Relaxed surfaces of GeSiCo6 (Pmmn)

Miller indices refer to the conventional cell with roughly a = 4.0 Å, b = 5.6 Å, c = 7.9 Å. A slab's termination, or an adsorbate's site, needn't be the most stable one. Unless it was free, the lattice is the bulk crystal's, which may come from another functional.

A (001) slab (12 Co, 2 Ge and 2 Si atoms, net moment 16.8 μB), relaxed in RPBE:
16
Lattice="4.0164 0 0 0 5.687 0 0 0 20.0484" pbc="T T F"
Ge 1.004 1.422 6.857
Co 3.012 2.887 7.141
Co 1.004 4.265 7.065
Co 3.012 5.644 7.141
Co 3.012 1.422 9.009
Co 1.004 0 9.056
Co 1.004 2.843 9.056
Si 3.012 4.265 9.05
Co 3.012 0 10.992
Si 1.004 1.422 10.998
Co 3.012 2.844 10.992
Co 1.004 4.265 11.04
Co 1.004 0.043 12.907
Co 1.004 2.8 12.907
Co 3.012 1.422 12.983
Ge 3.012 4.265 13.191

A (001) slab with O added as an adsorbate (24 Co, 4 Ge, 1 O and 4 Si atoms, net moment 33.3 μB), relaxed in RPBE with the first 16 atoms held:
33
Lattice="4.0164 5.687 0 -4.0164 5.687 0 0 0 20.0484" pbc="T T F"
Ge 1.004 1.422 5.607
Ge 1.004 7.109 5.607
Co -3.012 4.265 5.815
Co 1.004 4.265 5.815
Co -1.004 2.887 5.891
Co -1.004 5.644 5.891
Co 3.012 5.644 5.891
Co -1.004 8.574 5.891
Co -1.004 1.422 7.759
Co 1.004 2.843 7.806
Si -1.004 4.265 7.8
Si 3.012 4.265 7.8
Co -3.012 5.687 7.806
Co 1.004 5.687 7.806
Co -1.004 7.109 7.759
Co 1.004 8.53 7.806
Si 0.995 1.422 9.721
Co -0.989 2.826 9.736
Co 3.028 5.704 9.736
Co 1.002 4.264 9.782
Co -1.023 5.707 9.766
Si 0.993 7.109 9.758
Co -1.023 8.511 9.766
Co 1.002 9.953 9.782
Co 1.028 5.689 11.647
Co 1.028 8.528 11.647
Co 1.015 2.722 11.695
Co -3.001 5.809 11.695
Co 2.934 7.109 11.755
Ge -0.959 4.22 11.869
Co -0.889 7.109 11.864
Ge -0.959 9.997 11.869
O -2.408 7.109 12.946

A (001) slab with O added as an adsorbate (24 Co, 4 Ge, 1 O and 4 Si atoms, net moment 33.4 μB), relaxed in RPBE with the first 16 atoms held:
33
Lattice="4.0164 5.687 0 -4.0164 5.687 0 0 0 20.0484" pbc="T T F"
Ge 1.004 1.422 5.607
Ge 1.004 7.109 5.607
Co -3.012 4.265 5.815
Co 1.004 4.265 5.815
Co -1.004 2.887 5.891
Co -1.004 5.644 5.891
Co 3.012 5.644 5.891
Co -1.004 8.574 5.891
Co -1.004 1.422 7.759
Co 1.004 2.843 7.806
Si -1.004 4.265 7.8
Si 3.012 4.265 7.8
Co -3.012 5.687 7.806
Co 1.004 5.687 7.806
Co -1.004 7.109 7.759
Co 1.004 8.53 7.806
Si 1.004 1.422 9.743
Co 1.004 4.304 9.748
Si 1.004 7.109 9.73
Co 1.004 9.913 9.748
Co -0.984 2.809 9.772
Co -1.024 5.722 9.772
Co 3.032 5.722 9.772
Co -1.024 8.496 9.772
Co 1.004 5.793 11.639
Co 1.004 8.424 11.639
Co 1.004 2.987 11.68
Co -3.012 5.544 11.68
Co -0.905 1.422 11.906
Ge -1.004 4.265 11.88
Ge 3.012 4.265 11.88
Co -1.103 7.109 11.906
O 1.004 1.421 12.772

A (001) slab (24 Co, 4 Ge and 4 Si atoms, net moment 33.5 μB), relaxed in RPBE with the first 16 atoms held:
32
Lattice="4.0164 5.687 0 -4.0164 5.687 0 0 0 20.0484" pbc="T T F"
Ge 1.004 1.422 5.607
Ge 1.004 7.109 5.607
Co -3.012 4.265 5.815
Co 1.004 4.265 5.815
Co -1.004 2.887 5.891
Co -1.004 5.644 5.891
Co 3.012 5.644 5.891
Co -1.004 8.574 5.891
Co -1.004 1.422 7.759
Co 1.004 2.843 7.806
Si -1.004 4.265 7.8
Si 3.012 4.265 7.8
Co -3.012 5.687 7.806
Co 1.004 5.687 7.806
Co -1.004 7.109 7.759
Co 1.004 8.53 7.806
Si 1.003 1.422 9.747
Co -1.002 2.844 9.742
Co -1.008 5.687 9.743
Co 3.014 5.686 9.742
Si 1.003 7.109 9.75
Co -1.008 8.53 9.743
Co 1.003 4.268 9.789
Co 1.003 9.95 9.789
Co -0.999 1.422 11.734
Co 1.011 2.795 11.661
Co -3.005 5.735 11.661
Co 1.009 5.732 11.659
Co -0.997 7.109 11.736
Co 1.009 8.485 11.659
Ge -1.001 4.266 11.932
Ge -1.001 9.952 11.932
